Relaxed point defects in MgZn3O4 (R3m)

Each is one defect in a periodic cell, named by the atoms that it adds and removes. Nearby atoms may have rearranged, and its site needn't be the most stable one. Unless it was free, the lattice is the bulk crystal's, which may come from another functional.

One O vacancy (Mg9O35Zn27, charge +2), relaxed in r2SCAN+rVV10:
71
Lattice="-9.6852 0 0 -4.8426 8.3876 0 -1.6142 -0.932 -10.3764" pbc="T T T"
Mg -12.905 1.868 -10.37
Mg -6.462 1.86 -10.368
Mg -14.52 4.666 -10.37
O -9.684 1.854 -8.43
O -6.46 1.862 -8.406
O -3.23 1.862 -8.406
O -8.069 4.643 -8.418
O -11.299 4.659 -8.422
O -4.845 4.66 -8.406
O -12.921 7.46 -8.43
O -9.697 7.465 -8.42
O -6.445 7.462 -8.424
Zn -8.071 6.523 -8.192
Zn -11.296 0.944 -7.801
Zn -8.076 0.927 -7.783
Zn -4.847 0.946 -7.793
Zn -12.912 3.728 -7.789
Zn -9.7 3.708 -7.819
Zn -6.446 3.715 -7.791
Zn -14.515 6.519 -7.799
Zn -11.323 6.519 -7.821
O -11.287 0.913 -5.814
O -8.075 0.93 -5.808
O -4.848 0.917 -5.808
O -12.909 3.731 -5.801
O -9.661 3.723 -5.831
O -6.474 3.731 -5.806
O -14.54 6.546 -5.813
O -11.292 6.549 -5.833
Zn -6.48 0.015 -5.161
Zn -11.291 2.793 -5.193
Zn -8.07 2.767 -5.16
Zn -4.842 2.796 -5.187
Zn -12.912 5.602 -5.195
Zn -9.665 0.012 -5.146
Zn -10.008 5.406 -5.052
Zn -3.224 0.368 -5.018
Zn -6.135 5.41 -5.016
O -9.692 -0.004 -3.183
O -6.456 0.004 -3.206
O -3.22 -0.01 -3.161
O -11.301 2.799 -3.224
O -8.067 2.795 -3.204
O -4.836 2.798 -3.22
O -12.911 5.588 -3.225
O -9.677 5.595 -3.198
O -6.459 5.602 -3.159
Zn -9.683 1.87 -2.563
Zn -6.454 1.864 -2.557
Zn -12.907 7.453 -2.564
Zn -3.228 1.903 -2.515
Zn -11.327 4.643 -2.515
Zn -8.077 4.632 -2.544
Zn -4.805 4.637 -2.513
Zn -9.712 7.462 -2.546
Zn -6.437 7.465 -2.503
O -9.687 1.876 -0.605
O -6.45 1.868 -0.601
O -3.226 1.879 -0.578
O -11.3 4.66 -0.581
O -8.077 4.657 -0.596
O -4.828 4.655 -0.577
O -12.905 7.45 -0.606
O -9.691 7.453 -0.598
O -6.456 7.456 -0.52
Mg -9.649 0.021 -0.045
Mg -6.459 0.004 -0.02
Mg -3.261 0.017 -0.036
Mg -8.068 2.791 -0.019
Mg -9.686 5.592 -0.01
Mg -6.457 5.554 -0.035

One Mg vacancy (Mg8O36Zn27, charge -2), relaxed in r2SCAN+rVV10:
71
Lattice="-9.6852 0 0 -4.8426 8.3876 0 -1.6142 -0.932 -10.3764" pbc="T T T"
O -9.67 1.873 -8.409
O -6.456 1.863 -8.425
O -3.249 1.872 -8.412
O -8.076 4.638 -8.407
O -4.843 4.635 -8.412
O -11.3 4.657 -8.424
O -12.896 7.46 -8.41
O -9.705 7.459 -8.407
O -6.466 7.448 -8.24
Zn -11.304 0.903 -7.856
Zn -14.553 6.531 -7.856
Zn -8.071 0.929 -7.78
Zn -4.843 0.927 -7.775
Zn -12.913 3.725 -7.78
Zn -9.69 3.726 -7.774
Zn -6.459 3.727 -7.775
Zn -11.301 6.515 -7.775
Zn -8.058 6.529 -7.83
O -8.06 0.938 -5.81
O -4.847 0.937 -5.803
O -11.304 0.959 -5.827
O -12.911 3.728 -5.801
O -9.686 3.734 -5.795
O -6.454 3.722 -5.803
O -14.505 6.506 -5.827
O -11.294 6.519 -5.795
O -8.101 6.506 -5.802
Zn -9.701 -0.011 -5.232
Zn -6.457 -0.004 -5.158
Zn -3.211 -0.011 -5.206
Zn -11.297 2.79 -5.158
Zn -8.074 2.796 -5.159
Zn -4.839 2.797 -5.162
Zn -12.915 5.594 -5.159
Zn -6.457 5.611 -5.208
Zn -9.689 5.589 -5.134
O -9.685 -0.002 -3.276
O -6.452 0 -3.204
O -3.235 -0.001 -3.236
O -11.304 2.8 -3.201
O -8.069 2.799 -3.204
O -4.841 2.797 -3.19
O -12.911 5.585 -3.202
O -9.69 5.588 -3.156
O -6.46 5.587 -3.237
Zn -3.216 1.845 -2.565
Zn -6.469 1.856 -2.561
Zn -4.852 4.679 -2.566
Zn -9.689 1.802 -2.492
Zn -11.316 4.648 -2.505
Zn -8.054 4.655 -2.52
Zn -12.966 7.479 -2.492
Zn -9.679 7.47 -2.519
Zn -6.42 7.476 -2.51
O -6.611 7.366 -0.655
O -6.438 1.874 -0.595
O -3.244 1.87 -0.599
O -9.682 2.047 -0.642
O -11.319 4.648 -0.551
O -4.845 4.643 -0.6
O -8.047 4.651 -0.562
O -12.756 7.366 -0.64
O -9.681 7.48 -0.562
Mg -6.484 0.006 -0.005
Mg -3.193 0.004 -0.002
Mg -8.077 2.768 -0.004
Mg -4.839 2.797 -0.014
Mg -1.606 2.762 -0.005
Mg -9.684 5.591 -0.028
Mg -6.434 5.619 -0.002
Mg -3.252 5.613 -0.005

One Mg vacancy (Mg8O36Zn27, charge -1, atomic moments summing to 0.9 μB), relaxed in r2SCAN+rVV10:
71
Lattice="-9.6852 0 0 -4.8426 8.3876 0 -1.6142 -0.932 -10.3764" pbc="T T T"
Mg -4.824 -0.915 -10.37
Mg -8.044 4.663 -10.369
O -9.676 1.868 -8.411
O -6.458 1.861 -8.428
O -3.248 1.868 -8.415
O -8.072 4.649 -8.403
O -4.846 4.638 -8.413
O -11.3 4.657 -8.428
O -12.906 7.456 -8.411
O -9.694 7.456 -8.404
O -6.464 7.449 -8.23
Zn -11.307 0.925 -7.841
Zn -8.07 0.929 -7.78
Zn -4.849 0.928 -7.772
Zn -12.911 3.725 -7.781
Zn -9.691 3.727 -7.777
Zn -6.46 3.719 -7.771
Zn -14.538 6.516 -7.835
Zn -11.302 6.514 -7.777
Zn -8.07 6.521 -7.799
O -11.305 0.944 -5.831
O -8.062 0.935 -5.808
O -4.845 0.933 -5.799
O -12.912 3.728 -5.804
O -9.685 3.731 -5.799
O -6.455 3.726 -5.799
O -14.518 6.511 -5.827
O -11.295 6.521 -5.799
O -8.086 6.514 -5.797
Zn -9.693 -0.004 -5.225
Zn -6.457 -0.005 -5.16
Zn -3.219 -0.004 -5.186
Zn -11.296 2.792 -5.168
Zn -8.073 2.795 -5.162
Zn -4.839 2.796 -5.166
Zn -12.913 5.592 -5.167
Zn -6.455 5.6 -5.185
Zn -9.69 5.587 -5.145
O -9.687 0.001 -3.265
O -6.459 -0.004 -3.198
O -3.221 -0.005 -3.218
O -11.3 2.795 -3.209
O -8.072 2.797 -3.201
O -4.842 2.796 -3.195
O -12.913 5.594 -3.206
O -9.683 5.592 -3.169
O -6.456 5.6 -3.217
Zn -6.465 1.859 -2.563
Zn -3.219 1.855 -2.568
Zn -4.844 4.67 -2.567
Zn -9.686 1.818 -2.505
Zn -11.31 4.651 -2.529
Zn -8.057 4.654 -2.529
Zn -12.958 7.478 -2.507
Zn -9.682 7.468 -2.529
Zn -6.414 7.48 -2.521
O -6.595 7.373 -0.653
O -6.444 1.87 -0.597
O -3.244 1.869 -0.604
O -9.689 2.039 -0.642
O -4.844 4.641 -0.603
O -11.315 4.652 -0.572
O -8.05 4.656 -0.571
O -12.777 7.368 -0.641
O -9.681 7.475 -0.571
Mg -6.479 0.011 -0.002
Mg -8.071 2.772 -0.003
Mg -4.844 2.793 -0.018
Mg -1.621 2.773 -0.006
Mg -9.686 5.589 -0.028
Mg -3.251 5.593 -0.003

One interstitial O atom (Mg9O37Zn27, charge -2), loosely relaxed in r2SCAN+rVV10:
73
Lattice="-9.6852 0 0 -4.8426 8.3876 0 -1.6142 -0.932 -10.3764" pbc="T T T"
Mg -12.911 1.871 -10.354
Mg -14.523 4.662 -10.356
Mg -11.183 4.729 -10.28
Mg -8.195 4.733 -10.26
Mg -9.686 7.32 -10.262
O -9.698 5.591 -9.34
O -9.691 1.89 -8.447
O -6.463 1.859 -8.443
O -3.223 1.862 -8.401
O -4.84 4.667 -8.403
O -12.887 7.431 -8.448
O -6.47 7.445 -8.436
O -4.842 -0.651 -8.25
O -11.552 4.504 -8.27
O -7.838 4.517 -8.247
Zn -9.697 3.873 -7.918
Zn -11.164 6.432 -7.926
Zn -8.2 6.449 -7.917
Zn -11.292 0.93 -7.807
Zn -8.078 0.923 -7.847
Zn -14.52 6.532 -7.806
Zn -6.318 3.637 -7.651
Zn -4.852 1.099 -7.646
Zn -13.057 3.645 -7.618
O -8.069 0.932 -5.863
O -9.698 3.722 -5.858
O -11.308 6.513 -5.862
O -8.074 6.523 -5.862
O -11.296 0.944 -5.82
O -14.516 6.523 -5.819
O -4.85 0.995 -5.676
O -12.96 3.703 -5.651
O -6.407 3.695 -5.679
Zn -9.69 5.587 -5.257
Zn -9.676 0.006 -5.225
Zn -6.468 -0.026 -5.241
Zn -3.228 -0.018 -5.237
Zn -11.282 2.806 -5.171
Zn -8.095 2.797 -5.24
Zn -12.894 5.604 -5.172
Zn -6.472 5.603 -5.237
Zn -4.847 2.797 -4.944
O -9.666 0.014 -3.256
O -6.489 0.007 -3.259
O -3.223 0.005 -3.26
O -8.081 2.767 -3.258
O -9.696 5.587 -3.28
O -6.453 5.598 -3.26
O -11.304 2.802 -3.179
O -12.913 5.588 -3.179
O -4.838 2.802 -2.999
Zn -6.497 1.841 -2.551
Zn -9.687 1.862 -2.571
Zn -8.076 4.652 -2.632
Zn -12.919 7.458 -2.571
Zn -9.695 7.457 -2.634
Zn -6.454 7.459 -2.616
Zn -3.196 1.812 -2.492
Zn -11.275 4.676 -2.519
Zn -4.874 4.717 -2.491
O -8.068 4.565 -0.725
O -9.768 7.511 -0.728
O -6.372 7.509 -0.71
O -9.688 1.866 -0.606
O -6.473 1.858 -0.588
O -11.263 4.684 -0.566
O -12.916 7.457 -0.607
O -3.212 1.817 -0.544
O -4.88 4.704 -0.542
Mg -9.678 0.006 -0.02
Mg -6.464 -0.002 -0.026
Mg -8.078 2.794 -0.025
Mg -4.841 2.8 -0.028

One interstitial O atom (Mg9O37Zn27, charge -1, atomic moments summing to 0.9 μB), loosely relaxed in r2SCAN+rVV10:
73
Lattice="-9.6852 0 0 -4.8426 8.3876 0 -1.6142 -0.932 -10.3764" pbc="T T T"
Mg -3.237 1.852 -10.368
Mg -11.242 4.679 -10.374
Mg -4.847 4.652 -10.374
Mg -8.176 4.664 -10.286
Mg -9.723 7.333 -10.258
O -9.76 5.51 -9.207
O -9.683 1.915 -8.451
O -12.885 7.454 -8.45
O -6.454 1.877 -8.431
O -3.204 1.895 -8.405
O -11.533 4.57 -8.371
O -4.808 4.68 -8.411
O -6.456 7.468 -8.43
O -4.812 -0.679 -8.278
O -7.814 4.59 -8.304
Zn -9.662 3.838 -7.875
Zn -11.209 6.507 -7.861
Zn -8.141 6.494 -7.85
Zn -11.278 0.945 -7.795
Zn -8.076 0.94 -7.835
Zn -14.515 6.549 -7.8
Zn -4.835 1.089 -7.667
Zn -6.31 3.669 -7.678
Zn -13.029 3.672 -7.645
O -8.076 0.935 -5.855
O -9.688 3.739 -5.866
O -11.301 6.524 -5.851
O -11.29 0.948 -5.816
O -14.515 6.53 -5.819
O -8.071 6.529 -5.837
O -4.84 0.992 -5.703
O -12.925 3.726 -5.701
O -6.408 3.709 -5.716
Zn -9.679 0.007 -5.196
Zn -6.466 -0.003 -5.228
Zn -3.22 -0.005 -5.216
Zn -11.27 2.806 -5.17
Zn -8.082 2.799 -5.234
Zn -12.9 5.618 -5.167
Zn -9.687 5.596 -5.223
Zn -6.461 5.609 -5.216
Zn -4.826 2.81 -5.003
O -8.084 2.765 -3.257
O -9.697 5.585 -3.256
O -9.69 -0.004 -3.223
O -6.486 0.001 -3.249
O -3.222 -0.006 -3.24
O -11.306 2.788 -3.191
O -12.921 5.588 -3.189
O -6.455 5.595 -3.24
O -4.831 2.798 -3.055
Zn -6.484 1.847 -2.568
Zn -9.69 1.855 -2.572
Zn -8.074 4.642 -2.633
Zn -11.294 4.66 -2.556
Zn -6.468 7.447 -2.566
Zn -12.922 7.454 -2.572
Zn -9.697 7.459 -2.624
Zn -3.203 1.813 -2.5
Zn -4.868 4.697 -2.504
O -8.081 4.568 -0.71
O -9.757 7.476 -0.695
O -9.7 1.845 -0.605
O -6.473 1.849 -0.601
O -11.294 4.655 -0.601
O -4.878 4.677 -0.554
O -12.932 7.449 -0.606
O -6.441 7.456 -0.628
O -3.224 1.802 -0.548
Mg -8.086 2.773 -0.036
Mg -4.846 2.783 -0.025
Mg -11.318 8.376 -0.034
Mg -4.86 8.372 -0.015

One interstitial Mg atom (Mg10O36Zn27, charge +2), loosely relaxed in r2SCAN+rVV10:
73
Lattice="-9.6852 0 0 -4.8426 8.3876 0 -1.6142 -0.932 -10.3764" pbc="T T T"
Mg -11.293 -0.928 -10.344
O -8.063 4.607 -8.461
O -9.727 7.488 -8.461
O -9.635 1.885 -8.45
O -6.464 1.86 -8.442
O -3.278 1.893 -8.45
O -4.842 4.602 -8.449
O -11.299 4.66 -8.424
O -12.87 7.488 -8.45
O -6.448 7.46 -8.338
Zn -11.301 1.16 -7.936
Zn -14.337 6.412 -7.943
Zn -8.258 6.415 -7.95
Zn -8.051 0.942 -7.781
Zn -4.871 0.944 -7.804
Zn -12.903 3.734 -7.772
Zn -9.688 3.733 -7.786
Zn -6.459 3.696 -7.802
Zn -11.296 6.517 -7.785
Mg -6.452 7.457 -6.454
O -11.297 0.864 -5.82
O -8.035 0.953 -5.815
O -4.88 0.951 -5.833
O -12.902 3.735 -5.805
O -9.686 3.726 -5.818
O -6.459 3.687 -5.832
O -11.302 6.524 -5.817
O -14.586 6.562 -5.816
O -8.008 6.562 -5.833
Zn -6.455 -0.019 -5.161
Zn -11.293 2.795 -5.171
Zn -8.086 2.806 -5.16
Zn -4.827 2.804 -5.188
Zn -12.913 5.599 -5.171
Zn -9.684 5.592 -5.207
Zn -9.499 0.107 -4.973
Zn -3.416 0.108 -4.992
Zn -6.457 5.374 -4.988
O -6.466 -0.007 -3.197
O -11.292 2.783 -3.211
O -8.082 2.793 -3.197
O -4.844 2.795 -3.228
O -12.921 5.604 -3.21
O -9.678 5.595 -3.25
O -9.677 0.005 -3.09
O -3.231 -0.001 -3.11
O -6.459 5.59 -3.107
Zn -6.455 1.864 -2.578
Zn -11.293 4.663 -2.591
Zn -9.69 1.896 -2.494
Zn -3.235 1.903 -2.54
Zn -8.116 4.645 -2.536
Zn -4.811 4.633 -2.54
Zn -12.888 7.434 -2.493
Zn -9.719 7.423 -2.54
Zn -6.455 7.457 -2.496
O -6.448 1.869 -0.621
O -3.233 1.877 -0.598
O -11.289 4.667 -0.632
O -8.083 4.662 -0.593
O -4.833 4.65 -0.598
O -9.69 7.445 -0.597
O -9.685 1.87 -0.535
O -12.908 7.454 -0.533
O -6.448 7.462 -0.533
Mg -3.247 0.013 -0.057
Mg -6.454 5.569 -0.057
Mg -6.436 0.019 -0.041
Mg -11.319 2.816 -0.042
Mg -8.045 2.803 -0.041
Mg -4.847 2.793 -0.022
Mg -9.69 5.59 -0.015
Mg -3.22 5.564 -0.041

One interstitial Zn atom (Mg9O36Zn28, charge +2), loosely relaxed in r2SCAN+rVV10:
73
Lattice="-9.6852 0 0 -4.8426 8.3876 0 -1.6142 -0.932 -10.3764" pbc="T T T"
O -8.063 4.609 -8.458
O -9.725 7.487 -8.458
O -9.636 1.883 -8.448
O -6.463 1.86 -8.443
O -3.274 1.89 -8.449
O -4.844 4.606 -8.45
O -11.298 4.66 -8.42
O -12.872 7.488 -8.45
O -6.45 7.461 -8.382
Zn -11.299 1.157 -7.923
Zn -14.341 6.415 -7.938
Zn -8.255 6.416 -7.94
Zn -8.051 0.942 -7.783
Zn -4.869 0.944 -7.804
Zn -12.905 3.733 -7.778
Zn -9.687 3.732 -7.786
Zn -6.458 3.696 -7.802
Zn -11.297 6.518 -7.785
Zn -6.452 7.458 -6.468
O -11.299 0.898 -5.805
O -4.876 0.95 -5.833
O -8.037 0.952 -5.816
O -12.906 3.733 -5.809
O -9.684 3.724 -5.816
O -6.458 3.691 -5.832
O -14.558 6.543 -5.807
O -11.302 6.526 -5.816
O -8.04 6.542 -5.822
Zn -6.454 -0.014 -5.162
Zn -11.296 2.823 -5.156
Zn -8.08 2.803 -5.161
Zn -4.832 2.801 -5.188
Zn -12.89 5.581 -5.158
Zn -9.712 5.575 -5.182
Zn -9.508 0.101 -4.985
Zn -3.408 0.099 -4.998
Zn -6.458 5.386 -4.997
O -6.463 -0.006 -3.199
O -11.294 2.787 -3.204
O -8.08 2.794 -3.199
O -4.843 2.796 -3.228
O -12.919 5.602 -3.205
O -9.68 5.594 -3.232
O -9.677 0.005 -3.098
O -3.231 -0.002 -3.114
O -6.46 5.59 -3.113
Zn -6.454 1.865 -2.578
Zn -11.296 4.662 -2.578
Zn -9.688 1.896 -2.502
Zn -3.237 1.899 -2.541
Zn -8.111 4.644 -2.533
Zn -4.816 4.634 -2.541
Zn -12.887 7.437 -2.502
Zn -9.717 7.428 -2.536
Zn -6.456 7.455 -2.501
O -6.448 1.87 -0.621
O -3.232 1.876 -0.598
O -11.289 4.666 -0.625
O -8.081 4.663 -0.59
O -4.834 4.651 -0.599
O -9.688 7.446 -0.593
O -9.683 1.874 -0.543
O -12.905 7.454 -0.543
O -6.452 7.459 -0.54
Mg -3.245 0.014 -0.052
Mg -6.453 5.57 -0.052
Mg -9.679 0.004 -0.003
Mg -6.436 0.019 -0.041
Mg -8.045 2.803 -0.04
Mg -4.847 2.794 -0.023
Mg -1.632 2.813 -0.041
Mg -9.689 5.59 -0.011
Mg -3.222 5.567 -0.042

One interstitial Zn atom (Mg9O36Zn28, charge +1, atomic moments summing to 0.6 μB), relaxed in r2SCAN+rVV10:
73
Lattice="-9.6852 0 0 -4.8426 8.3876 0 -1.6142 -0.932 -10.3764" pbc="T T T"
O -9.634 1.886 -8.457
O -3.272 1.892 -8.455
O -8.064 4.606 -8.469
O -4.84 4.605 -8.456
O -12.868 7.487 -8.458
O -9.726 7.486 -8.469
O -6.459 1.861 -8.442
O -11.297 4.659 -8.425
O -6.448 7.46 -8.401
Zn -11.296 1.147 -7.919
Zn -14.342 6.418 -7.925
Zn -8.25 6.418 -7.935
Zn -8.051 0.941 -7.779
Zn -4.863 0.941 -7.794
Zn -12.904 3.732 -7.771
Zn -9.685 3.732 -7.78
Zn -6.457 3.702 -7.793
Zn -11.295 6.518 -7.78
Zn -6.453 7.458 -6.471
O -11.297 0.913 -5.809
O -8.033 0.955 -5.814
O -4.878 0.952 -5.827
O -12.906 3.733 -5.805
O -9.684 3.724 -5.813
O -6.458 3.688 -5.826
O -14.545 6.537 -5.808
O -11.302 6.527 -5.814
O -8.052 6.535 -5.823
Zn -6.454 -0.013 -5.16
Zn -11.296 2.82 -5.155
Zn -8.081 2.804 -5.159
Zn -4.831 2.802 -5.182
Zn -12.891 5.583 -5.156
Zn -9.71 5.578 -5.181
Zn -9.515 0.096 -4.993
Zn -3.398 0.092 -5.006
Zn -6.46 5.398 -5.004
O -6.464 -0.005 -3.192
O -11.296 2.79 -3.195
O -8.08 2.794 -3.19
O -4.845 2.796 -3.217
O -12.918 5.599 -3.195
O -9.686 5.591 -3.224
O -9.673 0.008 -3.091
O -3.234 0.001 -3.106
O -6.46 5.587 -3.105
Zn -6.456 1.864 -2.58
Zn -11.298 4.661 -2.577
Zn -9.689 1.895 -2.508
Zn -3.237 1.897 -2.546
Zn -8.111 4.647 -2.543
Zn -4.818 4.636 -2.546
Zn -12.888 7.437 -2.508
Zn -9.716 7.428 -2.545
Zn -6.454 7.458 -2.512
O -6.449 1.87 -0.619
O -3.235 1.877 -0.597
O -4.835 4.649 -0.597
O -11.291 4.665 -0.618
O -8.085 4.662 -0.593
O -9.691 7.444 -0.595
O -9.685 1.876 -0.543
O -12.904 7.452 -0.543
O -6.455 7.458 -0.543
Mg -3.247 0.013 -0.058
Mg -6.455 5.57 -0.058
Mg -9.681 0.004 -0.014
Mg -6.438 0.018 -0.042
Mg -8.047 2.804 -0.041
Mg -4.848 2.794 -0.017
Mg -1.633 2.812 -0.04
Mg -9.69 5.59 -0.012
Mg -3.224 5.568 -0.041

O in place of one Mg atom (Mg8O37Zn27, charge -2), loosely relaxed in r2SCAN+rVV10:
72
Lattice="-9.6852 0 0 -4.8426 8.3876 0 -1.6142 -0.932 -10.3764" pbc="T T T"
Mg -8.041 4.654 -10.361
Mg -12.945 7.435 -10.37
Mg -9.631 7.434 -10.365
Mg -9.702 1.79 -10.315
Mg -3.208 1.785 -10.318
O -11.3 0.494 -10.193
O -6.456 1.839 -8.428
O -3.287 1.897 -8.354
O -8.066 4.634 -8.394
O -4.853 4.631 -8.42
O -11.303 4.658 -8.418
O -12.897 7.446 -8.4
O -9.701 7.448 -8.394
O -9.643 1.899 -8.347
O -6.475 7.413 -8.078
Zn -11.313 0.903 -7.901
Zn -8.067 0.912 -7.771
Zn -4.851 0.912 -7.751
Zn -12.927 3.746 -7.775
Zn -9.689 3.748 -7.765
Zn -6.451 3.704 -7.788
Zn -14.542 6.505 -7.846
Zn -11.301 6.51 -7.763
Zn -8.082 6.502 -7.782
O -8.066 0.907 -5.799
O -4.853 0.915 -5.781
O -11.306 0.954 -5.826
O -12.932 3.728 -5.802
O -9.688 3.741 -5.786
O -6.436 3.703 -5.818
O -14.494 6.454 -5.813
O -11.289 6.5 -5.782
O -8.116 6.481 -5.753
Zn -9.724 -0.06 -5.299
Zn -3.202 -0.024 -5.21
Zn -11.317 2.795 -5.225
Zn -8.062 2.791 -5.228
Zn -6.459 5.586 -5.206
Zn -6.461 -0.026 -5.145
Zn -4.836 2.776 -5.149
Zn -12.903 5.574 -5.137
Zn -9.697 5.575 -5.077
O -9.686 -0.082 -3.317
O -11.331 2.794 -3.264
O -8.039 2.787 -3.271
O -6.457 -0.027 -3.192
O -3.234 -0.022 -3.234
O -4.843 2.762 -3.176
O -12.898 5.542 -3.182
O -6.459 5.538 -3.234
O -9.687 5.558 -3.103
Zn -9.689 1.772 -2.835
Zn -3.208 1.821 -2.562
Zn -4.848 4.645 -2.557
Zn -6.477 1.83 -2.549
Zn -11.31 4.603 -2.467
Zn -8.045 4.612 -2.491
Zn -12.961 7.436 -2.49
Zn -6.437 7.425 -2.526
Zn -9.676 7.455 -2.505
O -9.679 2.396 -1.031
O -6.622 7.318 -0.672
O -6.459 1.849 -0.586
O -3.218 1.844 -0.596
O -4.844 4.604 -0.591
O -12.742 7.324 -0.644
O -11.318 4.612 -0.513
O -8.037 4.614 -0.53
O -9.675 7.468 -0.547
Mg -4.836 2.755 -0.016
Mg -9.678 5.574 -0.022
Mg -3.253 5.578 -0.003

O in place of one Mg atom (Mg8O37Zn27, charge -4), loosely relaxed in r2SCAN+rVV10:
72
Lattice="-9.6852 0 0 -4.8426 8.3876 0 -1.6142 -0.932 -10.3764" pbc="T T T"
Mg -8.139 -0.915 -10.368
Mg -4.754 -0.909 -10.358
Mg -8.011 4.71 -10.336
Mg -4.903 4.712 -10.349
O -11.297 0.522 -10.051
O -6.454 1.832 -8.442
O -9.605 1.906 -8.389
O -3.316 1.894 -8.377
O -11.298 4.679 -8.412
O -8.052 4.651 -8.374
O -4.867 4.65 -8.393
O -12.896 7.425 -8.395
O -9.695 7.448 -8.381
Zn -11.299 0.742 -8.137
Zn -12.922 3.72 -7.852
Zn -8.086 0.915 -7.822
Zn -4.835 0.932 -7.761
Zn -9.69 3.722 -7.833
Zn -6.45 3.699 -7.798
Zn -14.468 6.465 -7.708
Zn -11.293 6.506 -7.749
Zn -8.123 6.48 -7.706
O -6.449 7.267 -7.691
O -11.307 0.93 -5.908
O -12.953 3.735 -5.858
O -8.061 0.864 -5.845
O -4.855 0.908 -5.778
O -9.69 3.734 -5.831
O -6.431 3.712 -5.837
O -11.29 6.482 -5.773
O -14.44 6.424 -5.659
O -8.164 6.448 -5.67
Zn -9.748 -0.048 -5.301
Zn -11.333 2.759 -5.341
Zn -8.069 2.762 -5.3
Zn -6.462 -0.038 -5.151
Zn -3.174 -0.032 -5.236
Zn -4.834 2.783 -5.158
Zn -6.473 5.587 -5.163
Zn -12.847 5.51 -5.047
Zn -9.729 5.521 -5.016
O -11.425 2.718 -3.416
O -7.952 2.701 -3.392
O -9.697 -0.048 -3.296
O -6.448 -0.058 -3.201
O -3.239 -0.044 -3.248
O -4.84 2.762 -3.185
O -6.508 5.48 -3.182
O -12.843 5.479 -3.103
O -9.702 5.577 -3.078
Zn -9.703 1.787 -2.718
Zn -6.461 1.807 -2.566
Zn -3.212 1.802 -2.576
Zn -4.854 4.643 -2.545
Zn -12.957 7.408 -2.514
Zn -9.668 7.438 -2.492
Zn -6.457 7.383 -2.544
Zn -11.2 4.424 -2.354
Zn -8.167 4.446 -2.39
O -9.693 3.19 -1.498
O -12.77 7.371 -0.66
O -6.602 7.358 -0.681
O -6.485 1.883 -0.608
O -3.191 1.883 -0.614
O -4.845 4.636 -0.573
O -9.674 7.515 -0.528
O -11.388 4.698 -0.377
O -7.971 4.699 -0.417
Mg -8.273 2.714 -0.053
Mg -11.1 2.711 -0.038
Mg -4.837 2.778 -0.034
Mg -9.678 5.579 -0.027

O in place of one Mg atom (Mg8O37Zn27, charge -1, atomic moments summing to 0.9 μB), loosely relaxed in r2SCAN+rVV10:
72
Lattice="-9.6852 0 0 -4.8426 8.3876 0 -1.6142 -0.932 -10.3764" pbc="T T T"
Mg -8.044 4.66 -10.372
Mg -12.936 7.435 -10.368
Mg -9.644 7.43 -10.366
Mg -9.642 1.82 -10.312
Mg -3.271 1.813 -10.323
O -11.292 0.445 -10.122
O -6.455 1.841 -8.431
O -9.664 1.89 -8.354
O -3.256 1.886 -8.368
O -8.068 4.631 -8.4
O -4.851 4.63 -8.427
O -11.305 4.657 -8.419
O -12.908 7.45 -8.4
O -9.695 7.45 -8.396
O -6.474 7.419 -8.143
Zn -11.305 0.906 -7.839
Zn -8.063 0.915 -7.769
Zn -4.851 0.914 -7.757
Zn -12.924 3.747 -7.774
Zn -6.453 3.703 -7.786
Zn -9.693 3.751 -7.76
Zn -14.536 6.496 -7.838
Zn -11.302 6.515 -7.768
Zn -8.088 6.492 -7.782
O -11.305 0.932 -5.834
O -8.064 0.915 -5.8
O -4.847 0.918 -5.792
O -12.927 3.722 -5.803
O -9.689 3.73 -5.782
O -6.44 3.706 -5.816
O -14.505 6.463 -5.828
O -11.29 6.502 -5.789
O -8.103 6.483 -5.775
Zn -9.7 -0.06 -5.281
Zn -6.454 -0.024 -5.152
Zn -3.221 -0.032 -5.193
Zn -11.318 2.79 -5.219
Zn -8.057 2.793 -5.216
Zn -4.839 2.778 -5.153
Zn -6.457 5.58 -5.193
Zn -12.905 5.576 -5.149
Zn -9.695 5.576 -5.094
O -9.69 -0.07 -3.305
O -6.458 -0.028 -3.196
O -3.226 -0.022 -3.23
O -11.317 2.783 -3.244
O -8.055 2.785 -3.24
O -4.843 2.767 -3.181
O -6.458 5.548 -3.228
O -12.909 5.554 -3.192
O -9.686 5.565 -3.12
Zn -9.688 1.783 -2.845
Zn -6.467 1.826 -2.558
Zn -3.221 1.82 -2.567
Zn -4.849 4.646 -2.558
Zn -11.315 4.625 -2.504
Zn -8.048 4.632 -2.502
Zn -12.954 7.439 -2.503
Zn -6.437 7.427 -2.514
Zn -9.675 7.456 -2.509
O -9.679 2.272 -0.931
O -6.598 7.345 -0.653
O -6.454 1.842 -0.592
O -3.229 1.839 -0.602
O -4.844 4.609 -0.593
O -12.766 7.351 -0.642
O -9.68 7.465 -0.553
O -11.309 4.61 -0.543
O -8.052 4.611 -0.539
Mg -4.84 2.76 -0.02
Mg -9.681 5.583 -0.021
Mg -3.255 5.584 -0.013
